Relaxed crystal structures

PbGeF6 (R-3m), relaxed in r2SCAN:
{"group": "R-3m", "cell": {"a": 10.366, "c": 6.306}, "sites": [["Pb", "3a", 0, 0, 0], ["Ge", "3b", 0, 0, 0.5], ["F", "18h", 0.0801, -0.0801, 0.3257]]}

PbSnF8 (C2/m), relaxed in r2SCAN:
{"group": "C2/m", "cell": {"a": 9.604, "b": 6.074, "c": 4.988, "beta": 93.16}, "sites": [["Pb", "2a", 0, 0, 0], ["Sn", "2d", 0, 0.5, 0.5], ["F", "4i", 0.1617, 0, 0.7785], ["F", "4i", 0.3362, 0, 0.2698], ["F", "8j", 0.0797, 0.2619, 0.2658]]}

PbGeF8 (C2/m), relaxed in r2SCANh:
{"group": "C2/m", "cell": {"a": 9.834, "b": 5.694, "c": 4.911, "beta": 92.23}, "sites": [["Pb", "2a", 0, 0, 0], ["Ge", "2d", 0, 0.5, 0.5], ["F", "4i", 0.1693, 0, 0.8131], ["F", "4i", 0.3573, 0, 0.2885], ["F", "8j", 0.0753, 0.2685, 0.2866]]}

PbGeF6 (R-3m), relaxed in r2SCANh:
{"group": "R-3m", "cell": {"a": 7.159, "c": 6.871}, "sites": [["Pb", "3a", 0, 0, 0], ["Ge", "3b", 0, 0, 0.5], ["F", "18h", -0.1157, 0.1157, 0.3431]]}
